Relaxed structures: amorphous Ta53Hf25Al22 oxide

A learned potential made each cell by melting and quenching, and DFT then relaxed it at 0 K.

A cell of the glass, with its volume free (Al7Hf8O69Ta17), relaxed in r2SCAN+rVV10:
101
Lattice="11.0341 0 0 0 11.0341 0 0 0 11.0341" pbc="T T T"
O 2.674 7.147 0.159
O 0.229 10.672 0.181
O 6.829 4.688 0.353
O 8.288 6.915 0.513
O 6.109 2.063 0.76
O 0.994 5.12 0.809
Al 3.22 10.267 0.845
O 3.24 0.965 0.917
O 4.579 9.072 0.933
O 10.966 7.658 1.126
Ta 9.371 10.924 1.132
O 3.182 3.444 1.165
O 9.568 3.601 1.492
Al 7.084 6.134 1.454
O 2.004 9.598 1.844
O 7.826 9.954 1.769
Hf 7.447 3.217 1.877
O 5.605 6.655 2.018
Hf 4.514 2.013 2.119
O 8.344 1.376 2.189
Ta 1.946 4.398 2.296
O 10.614 0.489 2.441
Ta 1.308 7.996 2.402
Al 4.881 8.116 2.427
O 5.485 0.403 2.759
O 7.991 5.416 2.789
O 0.947 2.998 2.879
O 5.734 3.501 2.933
O 3.294 7.742 3.083
Hf 10.046 2.24 3.211
O 1.426 6.15 3.277
Ta 6.91 10.403 3.39
O 3.418 4.82 3.509
O 5.913 8.891 3.642
O 8.183 3.136 3.812
O 0.714 8.671 4.034
O 3.865 2.162 4.071
O 8.827 10.045 4.079
Al 2.989 6.476 4.291
O 10.343 4.24 4.454
Ta 8.56 4.931 4.541
Hf 4.919 4.105 4.764
O 2.565 10.825 4.888
O 9.872 1.49 5.106
O 6.954 0.202 5.212
O 6.706 4.942 5.336
O 4.252 5.971 5.463
Ta 2.962 1.639 5.642
Ta 1.606 9.438 5.622
O 1.2 2.012 5.748
O 8.782 6.549 5.715
O 2.636 7.758 5.728
Ta 9.213 10.786 5.704
O 3.411 3.549 6.083
O 10.914 10.049 6.132
Hf 10.703 3.24 6.283
O 5.926 2.812 6.399
O 8.748 3.873 6.424
O 8.345 9.268 6.681
O 4.067 0.758 6.921
Al 7.082 4.054 6.871
O 0.992 4.622 6.892
Hf 6.304 0.894 6.985
O 6.126 7.435 7.039
Ta 7.975 7.544 7.106
O 8.37 0.826 7.194
Hf 4.132 7.131 7.185
O 2.242 9.799 7.462
Ta 2.645 4.411 7.752
O 10.528 2.342 8.018
O 4.442 5.291 8.041
O 5.654 10.392 8.072
O 2.692 2.645 8.272
O 2.293 6.527 8.291
O 7.041 4.974 8.365
Ta 3.799 10.483 8.542
O 4.213 8.503 8.714
O 10.247 10.922 8.747
O 8.782 7.411 8.791
Ta 9.106 1.519 8.896
O 7.008 1.842 8.862
O 1.974 0.588 9.259
O 0.507 8.17 9.601
Ta 0.736 10.197 9.564
O 4.408 0.916 9.719
O 2.17 4.521 9.712
Ta 5.777 5.047 9.741
O 9.128 3.362 9.785
O 4.788 3.434 9.932
O 10.584 5.75 10.014
Ta 1.462 6.358 10.019
Al 5.774 1.93 10.091
O 2.882 9.649 10.246
Hf 2.662 2.329 10.283
O 5.226 6.718 10.253
Al 4.068 8.092 10.498
Ta 9.633 7.649 10.563
O 8.926 1.012 10.735
O 0.676 2.572 10.764
O 9.22 9.393 10.813
Ta 10.481 3.939 10.912

A cell of the glass, with its volume free (Al7Hf8O69Ta17), relaxed in r2SCAN+rVV10:
101
Lattice="11.0366 0 0 0 11.0366 0 0 0 11.0366" pbc="T T T"
Ta 0.584 7.853 0.037
Hf 4.076 1.523 0.151
O 6.599 6.23 0.339
O 9.007 4.923 0.631
Ta 2.441 4.216 0.744
O 8.476 2.116 0.839
Al 6.808 2.382 1.097
O 3.611 5.683 1.171
O 10.818 6.688 1.199
O 2.013 8.405 1.238
O 0.919 0.144 1.432
O 5.851 0.961 1.525
O 3.627 10.977 1.483
O 2.814 2.585 1.576
O 10.649 3.205 1.629
Ta 3.663 7.598 1.618
Hf 10.201 1.268 1.779
Al 10.538 5.009 1.82
Ta 7.626 5.711 1.763
O 6.52 3.829 2.155
O 1.265 4.958 2.256
O 8.216 7.361 2.31
O 4.881 8.841 2.399
O 9.091 10.769 2.402
Ta 5.332 10.672 2.829
Ta 2.233 0.071 2.891
O 9.219 4.919 3.105
O 3.948 4.613 3.455
O 3.01 7.092 3.476
O 6.574 5.967 3.614
O 6.909 9.654 3.589
O 1.736 9.585 3.744
O 9.455 1.768 3.809
O 1.402 1.378 3.938
Ta 5.695 4.28 3.859
O 3.969 0.155 3.957
O 6.576 0.909 4.025
Hf 2.065 5.321 4.031
Ta 8.367 10.927 4.12
Hf 7.731 7.805 4.26
Ta 9.373 3.603 4.463
O 0.233 3.89 4.498
O 7.402 3.391 4.607
O 0.93 6.885 4.738
Al 2.172 8.23 4.777
O 9.079 9.363 4.84
O 9.207 6.774 5.117
O 5.018 3.028 5.215
Hf 1.233 2.429 5.618
O 2.4 4.15 5.611
O 6.348 7.661 5.658
O 3.682 8.379 5.657
Ta 6.408 1.85 5.808
O 8.181 0.739 5.989
Ta 10.628 7.402 6.157
O 9.228 4.176 6.263
O 4.509 5.487 6.443
O 1.157 8.671 6.419
O 10.698 1.813 6.585
O 5.282 0.704 6.748
Ta 4.811 7.312 6.671
O 2.636 2.151 7.019
Al 3.467 3.993 7.046
O 7.141 2.89 7.192
O 0.106 5.99 7.188
O 9.659 8.448 7.445
O 2.983 10.488 7.64
Hf 9.321 0.898 7.737
O 7.891 6.06 7.835
Ta 8.344 4.197 7.941
Al 2.163 8.983 7.879
Ta 3.884 1.002 8.059
O 4.606 3.094 8.121
O 3.227 7.572 8.076
O 2.213 4.715 8.181
O 5.803 7.752 8.312
O 10.735 10.766 8.607
O 8.203 10.465 8.715
O 8.91 2.42 8.931
O 10.005 4.541 8.994
Ta 0.733 5.46 8.978
Ta 9.329 9.091 9.17
O 6.982 4.458 9.395
O 4.86 5.674 9.431
Ta 6.772 6.53 9.362
O 10.792 7.158 9.463
O 4.905 0.637 9.584
Al 5.188 3.908 9.594
O 1.615 9.144 9.598
Al 3.624 6.91 9.653
O 2.47 1.101 9.872
O 8.071 7.875 9.878
Hf 0.915 10.989 10.242
O 1.979 6.428 10.269
O 3.52 3.573 10.396
O 0.754 4.207 10.633
Hf 9.817 3.24 10.651
O 10.621 1.396 10.754
O 5.716 2.788 10.875
O 4.274 7.921 10.904
O 10.41 9.376 10.879

A cell of the glass, with its volume free (Al7Hf8O69Ta17), relaxed in r2SCAN+rVV10:
101
Lattice="10.929 0 0 0 10.929 0 0 0 10.929" pbc="T T T"
O 9.22 0.206 0.069
Ta 5.36 0.22 0.396
O 1.546 1.983 0.352
O 4.371 9.483 0.422
O 6.41 3.97 0.607
O 1.892 4.784 0.87
Ta 4.752 7.263 0.938
O 6.582 7.632 0.988
O 2.621 7.729 1.048
Ta 10.376 9.63 0.96
Ta 0.622 3.357 1.203
Ta 1.142 6.482 1.244
Hf 8.409 6.962 1.177
O 9.781 2.326 1.363
O 1.251 10.104 1.417
O 6.713 0.902 1.533
O 10.499 7.794 1.557
O 4.838 5.637 1.829
O 10.535 5.182 1.896
Ta 2.966 9.578 1.932
O 3.858 0.364 2.052
O 7.782 5.375 2.401
Hf 8.451 1.136 2.465
Ta 6.061 4.174 2.547
O 9.711 10.478 2.475
O 4.43 8.407 2.667
O 4.904 2.726 2.88
O 1.055 2.936 2.932
O 7.628 2.999 3.22
O 1.568 6.582 3.155
O 8.609 7.458 3.258
Al 4.035 1.361 3.538
O 7.212 10.123 3.476
Hf 9.44 5.268 3.667
O 2.544 9.516 3.835
O 5.765 4.919 4.255
O 2.639 1.706 4.514
O 10.068 3.484 4.524
Ta 7.803 8.619 4.457
O 4.883 10.897 4.452
O 8.409 1.027 4.575
O 5.955 7.944 4.592
Ta 4.211 9.034 4.644
Al 6.635 0.344 4.797
Ta 0.942 2.424 4.84
O 3.625 6.882 4.813
O 10.605 6.42 4.896
Ta 1.77 6.319 4.979
Al 5.278 6.336 5.05
O 9.541 9.31 5.134
O 0.021 0.874 5.187
Hf 8.019 3.037 5.275
O 8.287 5.1 5.346
O 6.235 1.956 5.449
O 1.816 4.478 5.417
O 8.101 7.5 6.089
O 7.224 10.191 6.059
Hf 9.407 0.048 6.332
O 1.329 7.553 6.326
Hf 10.269 7.838 6.376
O 4.001 8.873 6.433
O 3.8 3.061 6.726
O 5.757 6.354 6.722
O 9.097 2.092 6.824
O 6.86 3.89 6.797
O 0.942 2.628 6.865
Ta 7.619 5.838 7.128
Ta 5.498 2.537 7.248
O 0.004 9.732 7.221
Ta 2.386 4.187 7.511
O 3.206 5.822 7.54
O 5.662 0.757 7.737
Al 6.626 10.201 7.812
O 9.464 6.816 7.932
Ta 10.358 2.971 8.038
O 0.517 4.75 7.991
Hf 4.392 7.547 8.141
O 8.892 4.351 8.194
O 8.423 10.347 8.201
O 5.944 8.689 8.258
Ta 1.379 9.867 8.614
O 2.664 8.574 8.695
O 2.279 0.518 8.872
O 6.902 5.774 8.864
O 10.522 1.393 8.998
O 5.674 3.341 8.966
O 2.623 3.36 9.137
Hf 10.194 5.631 9.404
O 8.132 2.487 9.894
Ta 7.173 4.09 9.875
Al 8.276 10.076 9.935
Al 2.694 1.832 9.965
O 6.585 10.551 10.033
O 10.558 3.609 10.141
O 4.503 6.882 10.068
O 0.305 9.607 10.065
O 0.574 6.688 10.355
O 4.324 1.467 10.5
Al 9.641 1.885 10.521
O 8.615 5.543 10.69
O 8.803 8.679 10.89

A cell of the glass, with its volume free (Al7Hf8O69Ta17), relaxed in r2SCAN+rVV10:
101
Lattice="10.9879 0 0 0 10.9879 0 0 0 10.9879" pbc="T T T"
O 7.979 0.192 0.002
Ta 0.683 1.776 0.046
Ta 9.657 6.647 0.177
O 8.302 8.434 0.175
O 1.866 0.215 0.53
Ta 3.893 0.842 0.724
O 2.827 4.849 0.757
Ta 9.368 10.124 0.786
O 0.336 7.034 0.884
O 6.166 7.059 0.943
O 5.687 0.831 1.123
O 3.132 7.54 1.087
O 10.323 0.92 1.195
Al 1.88 6.329 1.194
Ta 4.706 8.435 1.408
O 1.137 2.854 1.566
O 8.642 6.264 1.977
O 3.861 10.122 1.977
O 10.092 9.206 2.235
O 6.551 9.312 2.214
Al 6.662 0.091 2.413
O 3.329 1.807 2.404
Ta 2.557 3.741 2.541
O 8.364 0.332 2.57
Al 9.539 1.622 2.645
O 8.808 3.226 2.704
O 1.462 5.453 2.693
Ta 7.215 7.435 2.693
O 4.266 4.576 3.056
O 5.159 7.551 3.125
O 6.788 5.774 3.672
Hf 3.435 0.099 3.768
O 5.78 0.729 3.804
O 10.872 1.568 3.75
Ta 8.547 4.713 3.755
Al 9.965 8.799 3.935
O 8.365 8.064 4.003
Ta 4.648 6.003 4.289
O 2.939 6.691 4.308
O 0.281 7.681 4.349
O 2.062 3.799 4.401
O 10.247 5.188 4.384
O 1.69 10.548 4.395
Ta 1.035 6.037 4.582
O 4.411 9.943 5.017
O 9.847 10.2 4.991
O 3.785 1.6 5.112
Ta 0.343 0.622 5.256
O 7.846 3.984 5.271
Ta 5.63 0.843 5.719
O 5.445 7.249 5.736
O 4.371 4.895 5.878
O 7.354 1.558 6.139
Hf 3.105 3.176 6.122
O 6.753 10.174 6.109
O 9.838 1.561 6.17
O 1.392 1.842 6.353
O 1.58 5.846 6.401
Hf 8.648 10.865 6.584
Al 7.093 3.307 6.736
Hf 5.1 9.08 6.672
O 5.291 2.579 6.8
O 0.344 7.831 7.224
O 4.613 0.08 7.308
O 0.019 10.588 7.255
O 3.55 7.939 7.419
O 6.659 4.97 7.492
Hf 5.109 6.208 7.49
O 8.776 9.203 7.782
Hf 10.819 1.876 7.947
O 10.726 3.827 7.879
Ta 1.921 7.072 7.987
O 3.016 2.94 8.101
O 6.199 8.076 8.196
O 3.391 5.611 8.271
O 8.969 0.808 8.37
O 7.863 3.188 8.376
Ta 10.509 9.059 8.439
Hf 4.506 1.609 8.715
O 1.67 8.843 9.135
O 1.21 0.917 9.239
O 6.336 1.184 9.193
O 5.133 3.7 9.399
Al 0.105 4.556 9.382
O 1.349 5.863 9.413
Ta 6.866 4.506 9.488
O 10.075 7.476 9.514
O 5.534 6.152 9.6
Ta 8.034 1.683 9.824
Hf 3.099 4.272 9.773
Al 2.019 10.428 9.837
O 3.749 10.966 9.884
O 10.048 2.202 10.032
Ta 6.657 7.719 10.048
O 1.277 3.4 10.052
O 7.878 6.115 10.055
O 10.509 9.989 10.283
O 3.625 2.386 10.685
O 10.022 4.903 10.695
O 5.312 8.965 10.658
O 7.477 3.285 10.819

A cell of the glass, with its volume free (Al7Hf8O69Ta17), relaxed in r2SCAN+rVV10:
101
Lattice="10.8695 0 0 0 10.8695 0 0 0 10.8695" pbc="T T T"
Hf 3.442 3.553 0.044
O 0.066 2.548 0.091
O 7.486 8.835 0.085
O 1.244 7.368 0.158
Ta 0.904 0.979 0.516
O 5.361 3.047 0.49
O 10.152 0.087 0.736
Al 10.732 4.186 0.692
O 1.712 4.276 0.821
O 7.515 0.125 0.899
Ta 5.97 9.759 0.866
Ta 2.159 6.177 1.168
O 9.033 6.889 1.231
O 5.175 0.596 1.436
O 3.721 7.463 1.425
Hf 6.76 1.946 1.537
O 9.115 3.976 1.532
O 6.921 5.65 1.528
O 3.949 4.87 1.735
O 0.248 5.585 2.05
O 1.269 1.012 2.307
Ta 8.783 5.537 2.47
Ta 5.564 5.174 2.65
O 5.478 9.108 2.555
O 6.24 3.335 3.019
O 2.12 6.853 3.092
Ta 3.73 8.046 3.23
O 6.81 0.914 3.437
O 3.174 9.796 3.377
Hf 4.766 0.226 3.548
Al 0.344 0.387 3.629
O 3.722 1.914 3.765
O 5.251 6.807 3.805
O 10.162 4.162 3.922
O 7.465 5.17 3.934
O 9.626 6.754 3.903
O 0.186 9.561 3.907
O 9.576 1.089 3.969
Hf 0.676 5.754 4.095
O 8.348 9.374 4.131
Al 8.061 0.203 4.446
O 2.066 4.323 4.358
O 4.84 4.619 4.522
O 1.054 1.516 4.839
Ta 9.841 8.466 4.789
Ta 10.337 2.719 5.101
Ta 3.417 3.229 5.059
Ta 6.771 3.648 5.055
O 3.41 7.575 5.244
O 5.235 10.52 5.313
O 0.661 7.263 5.478
O 8.41 2.905 5.606
O 5.427 2.466 5.764
Ta 4.75 6.278 5.822
O 7.767 0.421 6.208
O 1.647 9.848 6.225
O 6.467 5.016 6.348
O 0.199 3.744 6.439
O 2.637 2.469 6.538
O 3.709 4.765 6.564
O 9.452 8.822 6.579
O 10.39 1.093 6.653
Ta 1.672 0.757 6.78
O 5.989 7.363 6.821
Hf 5.628 0.604 7.008
Hf 1.882 7.97 6.991
O 3.577 0.391 7.339
O 9.188 5.44 7.437
O 3.729 6.88 7.593
Ta 8.818 1.231 7.699
O 1.271 6.013 7.805
O 7.028 2.014 7.9
O 5.984 9.721 7.935
Hf 7.328 6.086 7.969
Ta 10.557 4.496 8.298
Al 9.607 8.827 8.323
O 9.566 2.815 8.441
Ta 2.866 5.043 8.387
O 0.51 8.572 8.396
Ta 4.975 8.283 8.521
O 3.11 8.992 8.54
O 1.385 0.716 8.608
O 1.614 3.757 8.835
O 8.53 7.488 8.85
O 8.921 10.585 8.899
O 4.324 3.748 9.07
O 6.959 4.531 9.068
O 5.098 1.187 9.172
Hf 3.313 0.116 9.375
O 5.968 7.006 9.392
Ta 6.189 2.868 9.483
O 10.326 5.087 10.056
Al 0.844 8.777 10.129
O 3.117 5.665 10.197
O 9.927 8.833 10.336
O 4.773 9.491 10.297
O 7.585 2.299 10.593
Al 8.673 7.579 10.604
O 1.783 10.143 10.668
O 2.789 1.661 10.751
Al 8.819 10.258 10.774

A cell of the glass, with its volume free (Al7Hf8O69Ta17), relaxed in r2SCAN+rVV10:
101
Lattice="10.8295 0 0 0 10.8295 0 0 0 10.8295" pbc="T T T"
O 8.88 0.011 0.242
Ta 6.754 10.814 0.217
Al 4.56 2.477 0.446
O 7.421 1.998 0.478
O 2.946 7.857 0.49
O 5.2 0.845 0.635
O 3.542 5.241 0.632
Ta 9.309 9.021 0.638
Hf 6.547 7.381 0.731
O 0.201 1.406 0.824
O 1.252 3.646 0.905
O 2.338 10.695 1.141
O 7.117 5.112 1.227
Hf 9.205 1.864 1.37
O 7.334 9.334 1.363
Ta 1.92 1.64 1.482
O 8.729 7.377 1.532
Hf 1.613 8.899 1.529
Ta 1.939 5.288 1.636
O 3.661 2.614 2.051
O 5.325 7.284 2.142
O 0.852 6.923 2.216
O 10.435 9.152 2.216
O 8.968 3.385 2.692
O 6.101 3.066 2.805
O 8.992 0.587 2.952
Ta 7.192 4.611 3.11
O 3.043 5.682 3.198
Ta 9.933 7.304 3.214
O 0.979 4.451 3.301
O 5.141 0.442 3.368
O 1.59 1.341 3.37
O 8.715 5.841 3.393
O 1.969 9.49 3.513
Ta 4.743 2.21 3.8
Hf 4.459 6.878 3.979
O 5.984 5.596 4.079
Hf 9.951 4.232 4.23
O 4.709 8.781 4.335
O 9.3 8.539 4.412
Al 1.67 5.725 4.541
O 7.078 9.919 4.536
Ta 8.857 10.488 4.528
O 10.747 6.203 4.662
Ta 1.793 10.818 4.759
O 3.944 3.633 4.935
O 7.918 3.998 4.993
O 2.448 7.259 4.982
Ta 5.303 10.339 5.129
O 3.545 0.618 5.195
O 5.912 2.036 5.301
O 10.715 10.712 5.347
O 10.593 2.874 5.426
O 8.385 1.101 5.671
Al 6.868 3.235 6.177
O 1.866 4.794 6.15
O 4.271 6.283 6.186
O 1.718 9.445 6.394
Ta 3.844 4.443 6.644
O 4.371 9.323 6.681
Hf 2.962 7.875 6.843
O 1.389 1.126 6.877
O 8.907 9.702 6.854
O 6.25 10.765 6.877
Hf 0.865 3.157 6.976
O 8.587 6.445 7.134
O 5.715 4.188 7.203
Ta 0.174 10.29 7.405
Ta 7.99 0.804 7.515
O 3.077 2.817 7.487
O 7.651 2.598 7.631
O 6.719 8.364 7.819
Ta 8.55 8.116 7.922
O 10.173 4.061 7.965
O 9.804 0.795 8.159
O 10.585 8.491 8.189
Al 8.891 5.194 8.313
Ta 5.339 9.622 8.417
O 1.96 7.06 8.49
O 3.85 5.125 8.627
O 4.161 0.344 8.674
Ta 2.542 1.31 8.718
O 4.09 8.115 8.73
O 1.382 10.627 8.923
O 1.087 2.713 9.04
Al 5.634 4.819 9.043
O 6.995 0.092 9.126
O 7.45 4.816 9.235
O 10.006 6.034 9.43
Al 0.458 7.274 9.441
Ta 3.427 6.605 9.948
O 8.447 8.246 9.853
Hf 0.133 4.184 10.015
O 5.444 6.395 10.092
O 5.59 3.527 10.314
O 5.767 9.172 10.343
O 3.009 1.988 10.512
O 1.332 5.905 10.56
O 0.265 8.524 10.733
O 9.275 3.578 10.822
Al 7.406 3.793 10.758
